Relaxed structures: VN on GaAs(110)

The contact is strained to fit the semiconductor's face, in one or more orientations, and the learned potential PET-MAD chose the terminations. DFT then relaxed each cell, with the semiconductor's middle held.

A periodic cell with two interfaces (As28Ga28N36V33), relaxed in r2SCAN:
125
Lattice="4.0097 5.6706 0 -4.0097 5.6706 0 2.0025 -0.1311 41.8733" pbc="T T T"
Ga -2.005 2.835 0
Ga 2.005 2.835 0
As 0 4.253 0
As 0 9.924 0
Ga 0 5.671 2.005
Ga 4.01 5.671 2.005
As -2.005 7.088 2.005
As 2.005 7.088 2.005
Ga 2.005 2.835 4.01
As 0 4.253 4.01
Ga 2.005 8.506 4.01
As 0 9.924 4.01
Ga 0 5.671 6.015
Ga 4.01 5.671 6.015
As -2.005 7.088 6.015
As 2.005 7.088 6.015
Ga 2.004 2.82 8.046
As -0.001 4.243 7.987
Ga 2.003 8.491 8.047
As -0.001 9.915 7.987
Ga -0.002 5.686 9.938
Ga 4.008 5.689 9.937
As -2.006 7.074 10.065
As 2.002 7.074 10.065
As -0.003 4.258 11.874
As -0.003 9.935 11.873
Ga 2.003 2.932 12.016
Ga 2 8.603 12.016
N 2.005 2.447 13.918
N 1.998 8.118 13.918
N -2.008 5.259 14.034
N 2 5.26 14.035
V -0.005 5.178 14.207
V 4.007 5.175 14.21
V -2.01 6.887 15.053
V 2.003 6.886 15.053
N -0.004 6.612 15.38
N 4.006 6.611 15.374
N -0.005 3.816 15.485
V -2.01 3.914 15.498
V 2.004 3.914 15.496
N -0.005 9.49 15.495
V -0.003 2.239 16.736
V -0.004 7.902 16.747
N 2 2.353 16.862
N -2.008 5.278 16.862
V -0.005 5.257 16.931
N 2.003 5.278 16.862
V 4.004 5.271 16.944
N 2.004 8.023 16.862
N -0.003 3.777 18.302
N -0.003 9.448 18.336
V 2.007 3.909 18.381
V -1.997 6.45 18.387
V 1.994 6.451 18.387
N -0.004 6.691 18.436
N 4.006 6.679 18.447
V 2.001 9.579 18.382
N 2.003 2.393 19.805
V -0.002 5.119 19.808
V 4.008 5.121 19.849
N 2.006 8.063 19.805
V -0.002 2.558 19.916
N -2.003 5.233 19.974
N 2.002 5.233 19.974
V -0.002 8.184 19.958
V 2 3.671 21.404
N -0.003 3.914 21.44
N -0.001 6.673 21.371
N 4.009 6.716 21.368
V -2.009 6.881 21.442
V 2.007 6.882 21.442
V 2.009 9.342 21.406
N -0.003 9.601 21.446
V -0.002 2.457 22.81
V -0.002 8.15 22.756
N -2.017 5.289 22.871
N 2.017 5.29 22.871
N 2.006 2.443 22.995
V 0.001 5.264 22.969
N 2.001 8.114 22.996
V 4.009 5.287 23.119
N -0.001 6.742 24.33
N -0.002 3.851 24.416
N 4.008 6.705 24.375
N -0.001 9.527 24.367
V -1.968 6.555 24.543
V 1.966 6.556 24.542
V 2.026 3.969 24.569
V 1.98 9.641 24.569
V -0.002 2.352 25.625
V 0 8.111 25.632
V -0.003 5.347 25.659
N 2.002 2.442 25.761
N 2.005 8.112 25.762
N -1.975 5.215 25.981
N 1.971 5.216 25.98
Ga -2.076 5.632 27.878
Ga 2.073 5.632 27.876
As -0.002 6.973 27.896
As 4.008 7.074 27.948
As 2.017 4.122 29.818
As 1.989 9.792 29.819
Ga -0.002 2.749 29.929
Ga -0.002 8.378 29.917
Ga -2.022 5.532 31.833
Ga 2.018 5.531 31.833
As -0.002 6.933 31.869
As 4.007 6.97 31.879
As 2.006 4.126 33.849
As 1.999 9.797 33.849
Ga -0.002 2.708 33.874
Ga -0.002 8.368 33.862
Ga -2.007 5.54 35.859
Ga 2.003 5.54 35.859
As -0.002 6.957 35.859
As 4.007 6.957 35.859
Ga -0.002 2.704 37.864
As 2.003 4.122 37.864
Ga -0.002 8.375 37.864
As 2.003 9.792 37.864
Ga -2.007 5.54 39.868
Ga 2.003 5.54 39.868
As -0.002 6.957 39.868
As 4.007 6.957 39.868
